Relaxed structures: Cm AlGa3N4(010) [wurtzite (11-20)] on I-42d CuInS2(103)

2 cells of AlGa3N4(010) on 2 of CuInS2(103), with [001] along [010]; the film is strained by +0.4% and −3.2% in the plane and +0.9% along its normal. The learned potential PET-MAD placed the film on the substrate, for up to three pairs of terminations. DFT then relaxed up to 6 Å on each side of the interface, with the rest of the substrate held and the rest of the film rigid, and the same atoms of each slab alone.

The interface (24 Al, 32 Cu, 72 Ga, 32 In, 96 N and 64 S atoms), relaxed in r2SCAN+rVV10:
320
Lattice="5.4971 0 0 0 19.8802 0 0 0 56" pbc="T T F"
S 1.48 9.697 6.528
S 4.228 19.637 6.528
Cu 2.813 1.105 7.313
S 1.555 6.146 7.302
Cu 0.065 11.045 7.313
S 4.303 16.087 7.302
Cu 0.409 8.055 7.649
Cu 3.158 17.995 7.649
In 0.388 4.387 8.33
In 3.136 14.327 8.33
S 1.416 2.138 8.53
S 4.165 12.078 8.53
In 5.398 0.118 8.626
In 2.65 10.058 8.626
S 4.122 8.059 9.031
S 1.374 17.999 9.031
Cu 2.554 6.288 9.338
Cu 5.303 16.228 9.338
S 3.955 4.421 9.87
S 1.206 14.361 9.87
Cu 2.846 2.458 10.334
Cu 0.097 12.398 10.334
S 4.157 0.634 10.754
S 1.408 10.574 10.754
In 5.477 8.569 11.037
In 2.728 18.509 11.037
S 1.538 6.65 11.404
S 4.286 16.59 11.404
In 0 4.74 11.82
In 2.748 14.681 11.82
S 1.374 2.693 12.114
S 4.123 12.633 12.114
Cu 0 0.91 12.587
Cu 2.748 10.85 12.587
S 3.963 8.935 12.971
S 1.215 18.875 12.971
Cu 2.748 7.02 13.355
Cu 0 16.96 13.355
S 4.123 5.238 13.827
S 1.374 15.178 13.827
In 2.748 3.19 14.122
In 0 13.13 14.122
S 4.282 1.275 14.506
S 1.534 11.215 14.506
In 0 9.3 14.889
In 2.748 19.241 14.889
S 1.374 7.253 15.184
S 4.123 17.193 15.184
Cu 0 5.47 15.657
Cu 2.748 15.41 15.657
S 1.215 3.555 16.041
S 3.963 13.495 16.041
Cu 0 1.64 16.424
Cu 2.748 11.58 16.424
S 4.123 9.798 16.897
S 1.374 19.738 16.897
In 2.748 7.75 17.192
In 0 17.69 17.192
S 4.282 5.835 17.576
S 1.534 15.775 17.576
In 2.748 3.92 17.959
In 0 13.86 17.959
S 4.123 1.873 18.254
S 1.374 11.813 18.254
Cu 2.748 0.09 18.727
Cu 0 10.03 18.727
S 1.215 8.115 19.111
S 3.963 18.055 19.111
Cu 0 6.2 19.494
Cu 2.748 16.14 19.494
S 1.374 4.418 19.967
S 4.123 14.358 19.967
In 0 2.37 20.262
In 2.748 12.31 20.262
S 1.534 0.455 20.646
S 4.282 10.395 20.646
In 2.748 8.48 21.029
In 0 18.42 21.029
S 4.123 6.433 21.324
S 1.374 16.373 21.324
Cu 2.748 4.65 21.797
Cu 0 14.59 21.797
S 3.963 2.735 22.181
S 1.215 12.675 22.181
Cu 2.748 0.82 22.564
Cu 0 10.76 22.564
S 1.374 8.978 23.037
S 4.123 18.918 23.037
In 0 6.93 23.332
In 2.748 16.87 23.332
S 1.534 5.015 23.715
S 4.282 14.955 23.715
In 0 3.1 24.099
In 2.748 13.04 24.099
S 1.374 1.053 24.394
S 4.123 10.993 24.394
Cu 2.748 9.21 24.867
Cu 0 19.15 24.867
S 3.873 7.263 25.132
S 1.242 17.227 25.317
Cu 2.772 5.325 25.619
Cu 5.41 15.384 25.688
S 4.159 3.572 26.118
S 1.32 13.571 26.076
In 2.757 1.49 26.442
In 5.476 11.514 26.415
S 1.369 9.512 26.674
S 4.202 19.361 26.734
In 5.21 7.712 27.133
S 1.347 5.814 27.323
In 2.732 17.389 27.348
Cu 0.344 3.812 27.577
S 4.239 15.475 27.643
Cu 2.886 13.697 27.769
S 3.659 11.543 28.137
S 1.675 2.291 28.496
Cu 5.325 19.282 28.608
Cu 2.223 9.77 28.766
S 3.906 8.279 29.099
S 1.363 17.908 29.413
In 2.399 6.29 29.479
S 1.286 13.384 29.696
In 3.75 2.812 29.815
S 4.616 5.124 29.763
In 4.392 12.97 29.942
S 5.011 0.866 30.209
In 0.176 15.85 30.219
S 1.001 9.762 30.67
N 1.873 6 31.684
Ga 1.86 12.707 31.848
Ga 3.661 15.273 31.823
Ga 3.755 0.089 31.913
Ga 3.633 5.186 31.933
N 1.907 10.746 31.864
N 3.692 13.224 31.921
N 1.822 15.834 31.863
N 3.765 18.102 31.936
N 1.944 0.634 31.977
N 3.511 3.29 32.007
Al 1.868 7.826 32.042
N 3.605 8.286 32.05
Ga 3.754 10.08 32.033
Al 2.021 17.677 31.977
Ga 1.862 2.427 32.177
Ga 0.948 5.229 33.326
N 0.935 13.233 33.434
Ga 0.967 15.192 33.449
Ga 0.951 0.151 33.508
N 4.647 0.821 33.523
Al 4.545 2.671 33.476
N 0.822 3.313 33.468
N 4.613 5.779 33.452
Ga 4.588 7.689 33.519
N 4.652 10.852 33.503
Al 4.624 12.728 33.482
N 4.6 15.66 33.496
Ga 4.634 17.596 33.504
N 1.005 18.118 33.516
N 0.935 8.275 33.58
Ga 0.956 10.193 33.553
N 1.858 5.808 34.989
Ga 3.704 0.219 35.085
N 1.86 0.797 35.111
Ga 1.829 2.708 35.098
N 3.702 3.248 35.086
Ga 3.694 5.17 35.059
Al 1.865 7.682 35.109
N 3.655 8.264 35.129
Ga 3.716 10.182 35.109
N 1.886 10.769 35.1
Ga 1.878 12.691 35.072
N 3.747 13.196 35.084
Ga 3.696 15.134 35.089
N 1.865 15.73 35.085
Al 1.883 17.609 35.1
N 3.676 18.172 35.114
Ga 0.957 5.212 36.64
Ga 0.943 0.208 36.683
N 4.617 0.84 36.686
Al 4.599 2.707 36.672
N 0.899 3.294 36.675
N 4.604 5.765 36.655
Ga 4.612 7.681 36.691
N 0.984 8.221 36.688
Ga 0.955 10.157 36.686
N 4.63 10.79 36.681
Al 4.62 12.666 36.678
N 0.921 13.22 36.664
Ga 0.954 15.15 36.676
N 4.612 15.698 36.684
Ga 4.618 17.622 36.688
N 0.99 18.153 36.683
Ga 3.703 0.234 38.269
N 1.861 0.798 38.268
Ga 1.864 2.723 38.268
N 3.74 3.252 38.268
Ga 3.699 5.186 38.268
N 1.867 5.805 38.268
Al 1.862 7.681 38.268
N 3.659 8.247 38.268
Ga 3.703 10.174 38.269
N 1.861 10.738 38.268
Ga 1.864 12.663 38.268
N 3.74 13.192 38.268
Ga 3.699 15.126 38.268
N 1.867 15.745 38.268
Al 1.862 17.621 38.268
N 3.659 18.187 38.268
Ga 0.951 0.216 39.863
N 4.616 0.835 39.864
Al 4.611 2.711 39.863
N 0.911 3.277 39.864
Ga 0.954 5.204 39.864
N 4.61 5.768 39.863
Ga 4.612 7.693 39.863
N 0.992 8.222 39.863
Ga 0.951 10.156 39.863
N 4.616 10.775 39.864
Al 4.611 12.651 39.863
N 0.911 13.217 39.864
Ga 0.954 15.144 39.864
N 4.61 15.708 39.863
Ga 4.612 17.633 39.863
N 0.992 18.162 39.863
Ga 3.703 0.234 41.459
N 1.861 0.798 41.459
Ga 1.864 2.723 41.459
N 3.74 3.252 41.459
Ga 3.699 5.186 41.459
N 1.867 5.805 41.459
Al 1.862 7.681 41.459
N 3.659 8.247 41.459
Ga 3.703 10.174 41.459
N 1.861 10.738 41.459
Ga 1.864 12.663 41.459
N 3.74 13.192 41.459
Ga 3.699 15.126 41.459
N 1.867 15.745 41.459
Al 1.862 17.621 41.459
N 3.659 18.187 41.459
Ga 0.951 0.216 43.054
N 4.616 0.835 43.054
Al 4.611 2.711 43.054
N 0.911 3.277 43.054
Ga 0.954 5.204 43.054
N 4.61 5.768 43.054
Ga 4.612 7.693 43.054
N 0.992 8.222 43.054
Ga 0.951 10.156 43.054
N 4.616 10.775 43.054
Al 4.611 12.651 43.054
N 0.911 13.217 43.054
Ga 0.954 15.144 43.054
N 4.61 15.708 43.054
Ga 4.612 17.633 43.054
N 0.992 18.162 43.054
Ga 3.703 0.234 44.649
N 1.861 0.798 44.649
Ga 1.864 2.723 44.649
N 3.74 3.252 44.649
Ga 3.699 5.186 44.649
N 1.867 5.805 44.649
Al 1.862 7.681 44.649
N 3.659 8.247 44.649
Ga 3.703 10.174 44.649
N 1.861 10.738 44.649
Ga 1.864 12.663 44.649
N 3.74 13.192 44.649
Ga 3.699 15.126 44.649
N 1.867 15.745 44.649
Al 1.862 17.621 44.649
N 3.659 18.187 44.649
Ga 0.94 0.214 46.223
Al 4.619 2.709 46.219
N 0.922 3.273 46.244
Ga 0.947 5.198 46.223
Ga 4.616 7.684 46.219
N 0.993 8.218 46.237
Ga 0.94 10.154 46.223
Al 4.619 12.649 46.219
N 0.922 13.213 46.244
Ga 0.947 15.138 46.223
Ga 4.616 17.624 46.219
N 0.993 18.158 46.237
N 4.604 0.833 46.252
N 4.596 5.76 46.258
N 4.604 10.773 46.252
N 4.596 15.701 46.258
N 1.857 0.8 47.838
N 3.735 3.261 47.816
N 1.856 5.819 47.843
N 3.658 8.248 47.833
N 1.857 10.74 47.838
N 3.735 13.201 47.816
N 1.856 15.759 47.843
N 3.658 18.188 47.833
Ga 3.684 0.233 47.886
Ga 1.878 2.715 47.871
Ga 3.673 5.187 47.886
Al 1.873 7.691 47.853
Ga 3.684 10.173 47.886
Ga 1.878 12.655 47.871
Ga 3.673 15.127 47.886
Al 1.873 17.631 47.853
Ga 0.751 0.121 49.232
Al 4.78 2.614 49.199
Ga 0.773 5.093 49.231
Ga 4.773 7.559 49.217
Ga 0.751 10.061 49.232
Al 4.78 12.554 49.199
Ga 0.773 15.033 49.231
Ga 4.773 17.5 49.217
N 0.938 3.289 49.427
N 0.981 8.254 49.379
N 0.938 13.229 49.427
N 0.981 18.194 49.379
N 4.575 0.865 49.455
N 4.555 5.761 49.492
N 4.575 10.805 49.455
N 4.555 15.701 49.492

The strained slab of Cm AlGa3N4(010) [wurtzite (11-20)] alone (24 Al, 72 Ga and 96 N atoms), relaxed in r2SCAN+rVV10:
192
Lattice="5.4971 0 0 0 19.8802 0 0 0 30.72" pbc="T T F"
N 1.796 0.795 6.528
N 1.797 10.735 6.528
N 3.701 3.288 6.644
N 1.82 5.844 6.567
N 3.676 8.271 6.597
N 3.701 13.228 6.644
N 1.82 15.784 6.566
N 3.676 18.211 6.597
Ga 3.519 0.14 6.775
Ga 1.992 2.599 6.785
Ga 3.495 5.099 6.774
Al 2.021 7.597 6.813
Ga 3.519 10.08 6.775
Ga 1.992 12.539 6.785
Ga 3.495 15.039 6.774
Al 2.021 17.538 6.813
Ga 0.915 0.228 8.134
Ga 0.925 5.216 8.131
Ga 0.916 10.168 8.134
Ga 0.925 15.156 8.131
N 4.596 0.857 8.179
Al 4.603 2.729 8.164
N 0.893 3.292 8.187
N 4.594 5.783 8.18
Ga 4.616 7.696 8.151
N 0.975 8.241 8.208
N 4.596 10.797 8.179
Al 4.604 12.67 8.164
N 0.893 13.232 8.187
N 4.595 15.723 8.18
Ga 4.616 17.636 8.151
N 0.975 18.182 8.208
Ga 3.683 0.239 9.795
N 1.837 0.802 9.767
Ga 1.856 2.722 9.796
N 3.728 3.259 9.79
Ga 3.677 5.193 9.791
N 1.845 5.815 9.771
Al 1.858 7.691 9.804
N 3.66 8.254 9.784
Ga 3.683 10.179 9.795
N 1.837 10.742 9.767
Ga 1.856 12.662 9.796
N 3.728 13.199 9.79
Ga 3.677 15.133 9.791
N 1.845 15.755 9.771
Al 1.858 17.631 9.804
N 3.66 18.195 9.784
Ga 0.936 0.225 11.368
N 4.605 0.851 11.374
Al 4.602 2.724 11.374
N 0.903 3.29 11.375
Ga 0.944 5.215 11.366
N 4.599 5.775 11.373
Ga 4.6 7.694 11.373
N 0.973 8.232 11.381
Ga 0.936 10.165 11.368
N 4.605 10.791 11.374
Al 4.603 12.664 11.374
N 0.903 13.23 11.375
Ga 0.944 15.155 11.366
N 4.599 15.715 11.373
Ga 4.6 17.634 11.373
N 0.973 18.172 11.381
Ga 3.691 0.244 12.965
N 1.849 0.807 12.964
Ga 1.852 2.732 12.965
N 3.728 3.261 12.965
Ga 3.687 5.195 12.965
N 1.855 5.814 12.965
Al 1.85 7.691 12.964
N 3.648 8.256 12.965
Ga 3.691 10.184 12.965
N 1.849 10.747 12.964
Ga 1.852 12.672 12.965
N 3.728 13.201 12.965
Ga 3.687 15.135 12.965
N 1.855 15.754 12.965
Al 1.85 17.631 12.964
N 3.648 18.197 12.965
Ga 0.939 0.225 14.56
N 4.604 0.844 14.56
Al 4.599 2.72 14.56
N 0.899 3.286 14.56
Ga 0.943 5.214 14.56
N 4.598 5.777 14.56
Ga 4.601 7.702 14.56
N 0.98 8.231 14.56
Ga 0.939 10.165 14.56
N 4.604 10.784 14.56
Al 4.599 12.661 14.56
N 0.899 13.226 14.56
Ga 0.943 15.154 14.56
N 4.598 15.717 14.56
Ga 4.601 17.642 14.56
N 0.98 18.172 14.56
Ga 3.691 0.244 16.155
N 1.849 0.807 16.155
Ga 1.852 2.732 16.155
N 3.728 3.261 16.155
Ga 3.687 5.195 16.155
N 1.855 5.814 16.155
Al 1.85 7.691 16.155
N 3.648 8.256 16.155
Ga 3.691 10.184 16.155
N 1.849 10.747 16.155
Ga 1.852 12.672 16.155
N 3.728 13.201 16.155
Ga 3.687 15.135 16.155
N 1.855 15.754 16.155
Al 1.85 17.631 16.155
N 3.648 18.197 16.155
Ga 0.939 0.225 17.75
N 4.604 0.844 17.75
Al 4.599 2.72 17.75
N 0.899 3.286 17.75
Ga 0.943 5.214 17.751
N 4.598 5.777 17.75
Ga 4.601 7.702 17.75
N 0.98 8.231 17.75
Ga 0.939 10.165 17.75
N 4.604 10.784 17.75
Al 4.599 12.661 17.75
N 0.899 13.226 17.75
Ga 0.943 15.154 17.751
N 4.598 15.717 17.75
Ga 4.601 17.642 17.75
N 0.98 18.172 17.75
Ga 3.691 0.244 19.346
N 1.849 0.807 19.345
Ga 1.852 2.732 19.346
N 3.728 3.261 19.346
Ga 3.687 5.195 19.346
N 1.855 5.814 19.346
Al 1.85 7.691 19.345
N 3.648 8.256 19.346
Ga 3.691 10.184 19.346
N 1.849 10.747 19.345
Ga 1.852 12.672 19.346
N 3.728 13.201 19.346
Ga 3.687 15.135 19.346
N 1.855 15.754 19.346
Al 1.85 17.631 19.345
N 3.648 18.197 19.346
Ga 0.928 0.223 20.919
N 4.592 0.842 20.948
Al 4.607 2.718 20.916
N 0.91 3.283 20.94
Ga 0.935 5.207 20.919
Ga 4.604 7.693 20.915
N 0.981 8.227 20.933
Ga 0.928 10.164 20.919
N 4.592 10.782 20.948
Al 4.607 12.658 20.916
N 0.91 13.223 20.94
Ga 0.935 15.148 20.919
Ga 4.604 17.634 20.915
N 0.981 18.167 20.933
N 4.585 5.77 20.954
N 4.585 15.71 20.954
N 1.845 0.809 22.535
N 3.723 3.271 22.513
N 1.844 5.828 22.54
Al 1.861 7.7 22.55
N 3.647 8.257 22.529
N 1.845 10.749 22.535
N 3.723 13.211 22.513
N 1.844 15.768 22.54
Al 1.861 17.641 22.55
N 3.647 18.197 22.529
Ga 3.672 0.242 22.583
Ga 1.867 2.724 22.567
Ga 3.662 5.196 22.582
Ga 3.672 10.183 22.583
Ga 1.867 12.665 22.567
Ga 3.662 15.136 22.582
Ga 0.739 0.131 23.928
Al 4.769 2.623 23.896
Ga 0.762 5.102 23.927
Ga 4.761 7.569 23.914
Ga 0.739 10.071 23.928
Al 4.769 12.563 23.896
Ga 0.762 15.042 23.927
Ga 4.761 17.509 23.914
N 0.926 3.298 24.124
N 0.969 8.264 24.076
N 0.926 13.238 24.124
N 0.969 18.204 24.076
N 4.564 0.874 24.151
N 4.543 5.77 24.188
N 4.564 10.814 24.151
N 4.543 15.71 24.188

The interface (24 Al, 32 Cu, 72 Ga, 32 In, 96 N and 64 S atoms), relaxed in r2SCAN+rVV10:
320
Lattice="5.4971 0 0 0 19.8802 0 0 0 56" pbc="T T F"
S 1.615 1.602 6.578
S 4.363 11.542 6.578
S 4.259 7.577 7.392
S 1.511 17.517 7.392
In 3.168 9.812 7.528
In 0.419 19.752 7.528
S 4.051 3.594 8.28
S 1.302 13.534 8.28
In 3.095 5.795 8.507
In 0.346 15.735 8.507
Cu 2.523 1.773 8.604
Cu 5.271 11.713 8.604
S 1.226 9.82 9.081
S 3.974 19.76 9.081
Cu 5.376 7.92 9.374
Cu 2.628 17.86 9.374
S 1.232 6.123 10.034
S 3.981 16.063 10.034
In 5.492 3.933 10.234
In 2.744 13.873 10.234
S 1.545 2.067 10.671
S 4.294 12.007 10.671
In 5.454 0.182 11.044
In 2.705 10.123 11.044
S 4.119 8.098 11.32
S 1.37 18.038 11.32
Cu 2.752 6.288 11.771
Cu 0.004 16.229 11.771
S 3.963 4.375 12.191
S 1.215 14.316 12.191
Cu 2.748 2.46 12.575
Cu 0 12.4 12.575
S 4.123 0.678 13.048
S 1.374 10.618 13.048
In 0 8.57 13.342
In 2.748 18.511 13.342
S 1.534 6.655 13.726
S 4.282 16.595 13.726
In 0 4.74 14.11
In 2.748 14.681 14.11
S 1.374 2.693 14.404
S 4.123 12.633 14.404
Cu 0 0.91 14.877
Cu 2.748 10.85 14.877
S 3.963 8.935 15.261
S 1.215 18.875 15.261
Cu 2.748 7.02 15.645
Cu 0 16.96 15.645
S 4.123 5.238 16.118
S 1.374 15.178 16.118
In 2.748 3.19 16.412
In 0 13.13 16.412
S 4.282 1.275 16.796
S 1.534 11.215 16.796
In 0 9.3 17.18
In 2.748 19.241 17.18
S 1.374 7.253 17.474
S 4.123 17.193 17.474
Cu 0 5.47 17.947
Cu 2.748 15.41 17.947
S 1.215 3.555 18.331
S 3.963 13.495 18.331
Cu 0 1.64 18.715
Cu 2.748 11.58 18.715
S 4.123 9.798 19.188
S 1.374 19.738 19.188
In 2.748 7.75 19.482
In 0 17.69 19.482
S 4.282 5.835 19.866
S 1.534 15.775 19.866
In 2.748 3.92 20.25
In 0 13.86 20.25
S 4.123 1.873 20.544
S 1.374 11.813 20.544
Cu 2.748 0.09 21.017
Cu 0 10.03 21.017
S 1.215 8.115 21.401
S 3.963 18.055 21.401
Cu 0 6.2 21.785
Cu 2.748 16.14 21.785
S 1.374 4.418 22.258
S 4.123 14.358 22.258
In 0 2.37 22.552
In 2.748 12.31 22.552
S 1.534 0.455 22.936
S 4.282 10.395 22.936
In 2.748 8.48 23.32
In 0 18.42 23.32
S 4.123 6.433 23.614
S 1.374 16.373 23.614
Cu 2.748 4.65 24.087
Cu 0 14.59 24.087
S 3.963 2.735 24.471
S 1.215 12.675 24.471
Cu 2.748 0.82 24.854
Cu 0 10.76 24.854
S 1.374 8.978 25.327
S 4.123 18.918 25.327
In 2.731 16.903 25.639
In 5.422 6.927 25.733
S 1.424 4.966 26.035
S 4.383 15.041 25.989
In 2.96 13.071 26.168
In 5.353 3.066 26.55
S 4.177 10.992 26.627
S 1.363 1.069 26.753
Cu 2.848 9.166 26.972
Cu 0.004 19.134 27.192
S 3.86 7.297 27.578
S 1.216 17.166 27.596
Cu 0.179 15.147 27.834
Cu 2.38 5.6 28.11
In 0.499 11.476 28.239
S 1.819 13.577 28.312
S 3.698 3.729 28.519
S 3.731 19.111 28.849
S 1.646 9.451 28.865
In 2.567 1.495 29.11
S 0.618 6.055 29.586
In 2.778 16.865 29.551
Cu 3.638 13.598 29.668
S 0.178 1.667 29.893
S 4.76 15.507 29.856
In 4.972 8.333 29.955
Cu 5.345 3.917 30.1
S 4.744 11.764 30.31
Cu 3.122 10.23 30.39
Cu 5.149 19.051 30.406
N 2.652 1.588 31.808
N 0.646 8.984 31.844
N 2.417 16.566 31.761
N 0.766 4.043 31.877
Ga 0.938 5.943 31.882
Ga 2.506 8.372 31.905
Ga 0.644 15.77 31.864
N 0.73 19.116 31.926
Al 0.861 1.088 31.959
Ga 2.524 3.436 32.035
N 2.698 6.534 31.994
Al 0.636 10.837 31.982
N 2.389 11.35 31.955
Ga 2.484 13.219 31.969
N 0.815 13.955 31.959
Ga 2.43 18.415 32.063
Al 3.411 15.873 33.336
Ga 3.55 1.039 33.418
N 5.355 6.485 33.446
Ga 5.315 13.352 33.435
N 3.495 14.008 33.406
N 5.195 16.478 33.391
N 5.402 1.561 33.496
Ga 5.35 3.488 33.463
N 3.53 4.092 33.489
Al 3.556 5.978 33.479
Ga 5.302 8.403 33.461
N 3.465 8.974 33.499
Ga 3.419 10.869 33.501
N 5.27 11.43 33.534
Ga 5.302 18.387 33.452
N 3.488 18.996 33.483
N 2.567 1.546 35.041
Ga 2.555 13.413 35.039
Ga 0.684 15.875 35.006
N 2.572 16.422 34.98
N 0.731 18.987 35.048
Al 0.763 0.988 35.067
Ga 2.594 3.474 35.084
N 0.76 4.03 35.073
Ga 0.781 5.952 35.055
N 2.648 6.466 35.094
Ga 2.555 8.391 35.074
N 0.732 9.028 35.062
Al 0.705 10.902 35.084
N 2.495 11.493 35.087
N 0.709 13.969 35.057
Ga 2.553 18.356 35.07
Ga 3.491 0.979 36.643
N 5.364 1.508 36.65
Ga 5.329 3.445 36.649
N 5.3 6.506 36.644
Ga 5.317 8.431 36.647
Ga 3.47 10.914 36.649
Ga 5.305 13.387 36.646
N 3.474 14.02 36.631
Al 3.464 15.887 36.611
N 5.27 16.453 36.623
Ga 5.322 18.373 36.644
N 3.478 18.935 36.642
N 3.508 4.066 36.663
Al 3.507 5.943 36.664
N 3.479 8.998 36.655
N 5.335 11.456 36.668
Al 0.732 0.971 38.237
N 2.53 1.537 38.238
Ga 2.573 3.464 38.238
N 0.731 4.028 38.237
Ga 0.734 5.953 38.237
N 2.611 6.482 38.237
Ga 2.57 8.416 38.237
N 0.738 9.035 38.238
Al 0.732 10.911 38.237
N 2.53 11.477 38.238
Ga 2.573 13.404 38.238
N 0.731 13.968 38.237
Ga 0.734 15.893 38.237
N 2.611 16.422 38.237
Ga 2.57 18.356 38.237
N 0.738 18.975 38.238
Ga 3.483 0.983 39.833
N 5.359 1.512 39.833
Ga 5.318 3.446 39.833
N 3.486 4.065 39.833
Al 3.481 5.941 39.833
N 5.278 6.507 39.833
Ga 5.322 8.434 39.833
N 3.48 8.998 39.833
Ga 3.483 10.923 39.833
N 5.359 11.452 39.833
Ga 5.318 13.386 39.833
N 3.486 14.005 39.833
Al 3.481 15.881 39.833
N 5.278 16.447 39.833
Ga 5.322 18.374 39.833
N 3.48 18.938 39.833
Al 0.732 0.971 41.428
N 2.53 1.537 41.428
Ga 2.573 3.464 41.428
N 0.731 4.028 41.428
Ga 0.734 5.953 41.428
N 2.611 6.482 41.428
Ga 2.57 8.416 41.428
N 0.738 9.035 41.428
Al 0.732 10.911 41.428
N 2.53 11.477 41.428
Ga 2.573 13.404 41.428
N 0.731 13.968 41.428
Ga 0.734 15.893 41.428
N 2.611 16.422 41.428
Ga 2.57 18.356 41.428
N 0.738 18.975 41.428
Ga 3.483 0.983 43.023
N 5.359 1.512 43.023
Ga 5.318 3.446 43.023
N 3.486 4.065 43.023
Al 3.481 5.941 43.023
N 5.278 6.507 43.023
Ga 5.322 8.434 43.023
N 3.48 8.998 43.023
Ga 3.483 10.923 43.023
N 5.359 11.452 43.023
Ga 5.318 13.386 43.023
N 3.486 14.005 43.023
Al 3.481 15.881 43.023
N 5.278 16.447 43.023
Ga 5.322 18.374 43.023
N 3.48 18.938 43.023
Al 0.732 0.971 44.618
N 2.53 1.537 44.619
Ga 2.573 3.464 44.619
N 0.731 4.028 44.618
Ga 0.734 5.953 44.618
N 2.611 6.482 44.618
Ga 2.57 8.416 44.618
N 0.738 9.035 44.619
Al 0.732 10.911 44.618
N 2.53 11.477 44.619
Ga 2.573 13.404 44.619
N 0.731 13.968 44.618
Ga 0.734 15.893 44.618
N 2.611 16.422 44.618
Ga 2.57 18.356 44.618
N 0.738 18.975 44.619
Ga 3.487 0.974 46.188
N 5.361 1.507 46.206
Ga 5.307 3.444 46.192
N 3.474 4.063 46.221
Al 3.489 5.938 46.189
N 5.29 6.503 46.213
Ga 5.314 8.428 46.192
N 3.467 8.99 46.227
Ga 3.487 10.914 46.188
N 5.361 11.448 46.206
Ga 5.307 13.384 46.192
N 3.474 14.003 46.221
Al 3.489 15.879 46.189
N 5.29 16.443 46.213
Ga 5.314 18.368 46.192
N 3.467 18.93 46.227
Al 0.744 0.981 47.823
N 2.529 1.538 47.802
N 0.727 4.03 47.808
Ga 0.749 5.945 47.84
N 2.605 6.491 47.786
N 0.726 9.048 47.812
Al 0.744 10.921 47.823
N 2.529 11.478 47.802
N 0.727 13.97 47.808
Ga 0.749 15.885 47.84
N 2.605 16.431 47.786
N 0.726 18.988 47.812
Ga 2.554 3.463 47.856
Ga 2.544 8.416 47.855
Ga 2.554 13.403 47.856
Ga 2.544 18.357 47.855
Ga 3.643 0.849 49.186
Ga 5.119 3.351 49.201
Al 3.651 5.844 49.169
Ga 5.141 8.322 49.2
Ga 3.643 10.789 49.186
Ga 5.119 13.291 49.201
Al 3.651 15.784 49.169
Ga 5.141 18.263 49.2
N 5.348 1.544 49.349
N 5.348 11.484 49.349
N 3.446 4.095 49.424
N 5.305 6.519 49.397
N 3.446 14.035 49.424
N 5.305 16.459 49.397
N 3.426 8.991 49.461
N 3.426 18.931 49.461
